Relaxed surfaces of LuTaP2 (P63/mmc)

Miller indices refer to the conventional cell with roughly a = 3.6 Å, c = 12.5 Å. A slab's termination, or an adsorbate's site, needn't be the most stable one. Unless it was free, the lattice is the bulk crystal's, which may come from another functional.

A (10-10) slab (8 Lu, 16 P and 8 Ta atoms), relaxed in r2SCAN:
32
Lattice="3.6252 0 0 0 12.6006 0 0 0 28.8446" pbc="T T F"
Ta 1.813 9.45 8.363
P 0 7.735 8.481
P 0 11.166 8.481
Lu 1.813 0.022 9.811
Lu 1.813 6.278 9.811
Ta 0 9.45 10.576
P 0 1.733 10.71
P 0 4.568 10.71
Ta 1.813 3.15 11.801
P 1.813 8.006 11.807
P 1.813 10.895 11.807
Lu 0 0.023 12.842
Lu 0 6.277 12.842
P 1.813 1.69 13.905
P 1.813 4.61 13.905
Ta 1.813 9.45 13.93
Ta 0 3.15 14.915
P 0 7.99 14.939
P 0 10.911 14.939
Lu 1.813 6.323 16.002
Lu 1.813 12.578 16.002
P 0 1.706 17.038
P 0 4.594 17.038
Ta 0 9.45 17.043
P 1.813 8.033 18.135
P 1.813 10.868 18.135
Ta 1.813 3.15 18.269
Lu 0 6.322 19.033
Lu 0 12.579 19.033
P 1.813 1.434 20.364
P 1.813 4.866 20.364
Ta 0 3.15 20.482

A (20-21) slab (14 Lu, 28 P and 14 Ta atoms), relaxed in r2SCAN with the first 24 atoms held:
56
Lattice="3.6252 0 0 1.8126 25.396 0 0 0 28.3012" pbc="T T F"
P 1.813 19.795 11.934
P 1.813 3.661 12.034
Lu 3.625 11.728 11.984
P 1.813 22.675 12.293
Ta 1.813 8.472 12.633
Lu 3.625 17.98 12.763
Ta 3.625 2.091 12.893
P 1.813 13.284 13.232
P 3.625 6.903 13.492
Lu 3.625 24.232 13.542
P 1.813 16.165 13.591
P 3.625 9.783 13.851
Ta 1.813 20.976 14.191
Lu 1.813 5.088 14.321
Ta 3.625 14.595 14.45
P 3.625 0.392 14.79
P 3.625 19.407 15.05
P 3.625 3.273 15.149
Lu 1.813 11.34 15.099
P 3.625 22.287 15.409
Ta 3.625 8.084 15.748
Lu 1.813 17.592 15.878
Ta 1.813 1.703 16.008
P 3.625 12.896 16.348
P 3.625 10.148 7.783
P 3.625 19.92 8.609
Ta 1.813 21.637 8.7
Lu 1.813 11.862 8.846
P 3.625 23.331 9.016
Lu 1.813 18.305 9.75
Ta 3.625 8.948 9.795
P 3.625 13.595 9.991
P 1.813 7.195 10.187
P 3.625 16.488 10.433
Lu 1.813 24.616 10.516
P 1.813 10.223 10.878
Ta 3.625 21.379 10.892
Lu 3.625 5.532 11.253
Ta 1.813 14.939 11.289
P 1.813 0.807 11.635
P 1.813 6.559 16.65
P 3.625 15.807 16.725
Lu 1.813 23.784 16.664
P 1.813 9.383 17.012
Ta 3.625 20.487 17.15
Lu 3.625 4.771 17.335
Ta 1.813 14.228 17.734
P 3.625 25.181 17.983
Lu 3.625 10.972 18.137
P 1.813 19.249 18.223
Ta 3.625 1.443 18.296
P 1.813 3.135 18.392
Lu 3.625 17.35 18.9
P 1.813 12.292 19.626
Ta 3.625 14.012 19.911
P 1.813 15.718 20.014

A (10-13) slab (20 Lu, 40 P and 20 Ta atoms), relaxed in r2SCAN:
80
Lattice="7.2504 0 0 1.8126 15.7317 0 0 0 27.8134" pbc="T T F"
Lu 0.006 0.009 7.833
P 5.431 12.735 8.229
P 1.836 13.06 8.227
P 3.626 4.726 8.542
P 7.243 5.019 8.569
P 3.605 9.007 8.802
Lu 1.836 6.977 8.906
Lu 5.417 7.013 8.903
P 7.272 9.017 8.851
Ta 1.588 3.204 8.954
Ta 5.658 3.198 8.955
Ta 1.847 10.766 9.346
P 1.907 0.761 9.352
P 5.35 0.751 9.352
Ta 5.404 10.722 9.404
Lu 3.691 13.843 10.028
Lu 7.189 13.811 10.001
P 3.604 11.295 10.988
P 7.273 11.27 10.957
Ta 3.628 1.274 11.15
Ta 7.251 1.31 11.133
P 1.801 3.071 11.314
P 5.45 3.069 11.313
Lu 3.626 5.045 11.359
Lu 7.246 5.095 11.413
P 1.823 7.028 11.536
P 5.423 7.035 11.528
Ta 3.612 8.828 11.491
Ta 7.258 8.816 11.501
P 1.81 14.619 11.928
P 5.447 14.607 11.979
Lu 5.445 12.046 12.727
Lu 1.807 12.087 12.744
P 1.807 9.34 13.228
P 5.44 9.329 13.22
P 3.626 1.17 13.716
P 7.252 1.179 13.73
Ta 3.616 15.139 13.714
Ta 7.263 15.139 13.718
Lu 1.813 3.167 13.907
Lu 5.438 3.167 13.907
P 3.624 5.154 14.084
P 7.25 5.163 14.097
Ta 1.822 6.926 14.099
Ta 5.425 6.926 14.095
P 3.631 12.725 14.585
P 7.248 12.736 14.594
Lu 3.631 9.978 15.069
Lu 7.243 10.019 15.086
P 7.242 7.458 15.834
P 3.628 7.446 15.886
Ta 1.826 13.237 16.322
Ta 5.43 13.249 16.312
P 3.614 15.037 16.277
P 7.266 15.03 16.285
Lu 3.63 1.239 16.4
Lu 7.25 1.289 16.455
P 1.825 3.262 16.5
P 5.426 3.264 16.5
Ta 3.625 5.024 16.68
Ta 7.248 5.059 16.664
P 1.834 10.77 16.825
P 5.415 10.795 16.856
Lu 1.747 8.222 17.785
Lu 5.499 8.254 17.812
Ta 7.284 11.343 18.41
P 1.719 5.573 18.462
P 5.526 5.583 18.461
Ta 3.591 11.299 18.467
Ta 2.038 3.129 18.859
Ta 5.218 3.136 18.859
Lu 3.602 15.088 18.908
Lu 7.272 15.052 18.91
P 5.417 13.049 18.962
P 1.833 13.058 19.011
P 3.633 1.314 19.244
P 7.25 1.607 19.272
P 3.602 9.005 19.587
P 7.258 9.33 19.584
Lu 3.62 6.325 19.98

A (10-11) slab (8 Lu, 16 P and 8 Ta atoms), relaxed in r2SCAN with the first 15 atoms held:
32
Lattice="3.6252 0 0 1.8126 12.9858 0 0 0 28.5979" pbc="T T F"
P 3.625 12.863 11.839
Lu 3.625 4.595 11.936
P 1.813 9.313 12.033
P 1.813 2.694 12.541
Ta 3.625 1.033 13.205
Lu 3.625 10.709 13.459
Ta 1.813 7.399 13.713
P 3.625 5.738 14.377
P 1.813 12.104 14.885
Lu 1.813 3.836 14.982
P 3.625 8.554 15.079
P 3.625 1.935 15.587
Ta 1.813 0.274 16.251
Lu 1.813 9.95 16.505
Ta 3.625 6.64 16.759
P 3.625 6.936 8.063
Ta 1.813 8.615 8.366
P 3.625 10.279 8.853
Lu 1.813 5.186 8.965
P 3.625 3.22 9.416
Ta 1.813 1.863 10.327
Lu 1.813 11.501 10.398
Ta 3.625 8.145 10.51
P 1.813 6.463 11.311
P 1.813 4.971 17.469
P 3.625 11.305 17.781
Lu 3.625 3.024 17.98
P 1.813 7.83 18.218
P 1.813 1.234 18.825
Ta 1.813 12.432 19.012
Lu 3.625 9.412 19.586
P 1.813 10.983 20.854

A (10-14) slab (10 Lu, 20 P and 10 Ta atoms), relaxed in r2SCAN:
40
Lattice="3.6252 0 0 0 17.7899 0 0 0 25.6174" pbc="T T F"
P 1.813 2.436 7.762
P 0 16.064 7.897
Ta 0 0.75 7.975
Lu 0 4.525 8.371
Lu 0 13.481 8.546
P 1.813 6.553 8.574
P 0 10.635 8.576
Ta 0 8.236 9.291
Ta 1.813 16.371 9.791
P 0 0.318 10.267
P 1.813 13.869 10.347
Lu 1.813 11.133 10.536
Lu 1.813 2.286 10.596
P 1.813 8.495 10.941
P 0 4.237 10.983
Ta 1.813 6.01 11.206
Ta 0 14.09 12.119
P 1.813 15.866 12.338
P 0 11.6 12.577
Lu 0 0.03 12.809
Lu 0 8.925 12.809
P 0 6.25 13.04
P 1.813 1.984 13.28
Ta 0 3.76 13.498
Ta 1.813 11.84 14.411
P 0 13.613 14.634
P 1.813 9.355 14.676
Lu 1.813 15.564 15.022
Lu 1.813 6.717 15.081
P 1.813 3.981 15.271
P 0 17.532 15.35
Ta 1.813 1.479 15.827
Ta 0 9.614 16.327
P 0 7.215 17.042
P 1.813 11.297 17.044
Lu 0 4.369 17.071
Lu 0 13.325 17.247
Ta 0 17.1 17.643
P 0 1.786 17.721
P 1.813 15.414 17.856
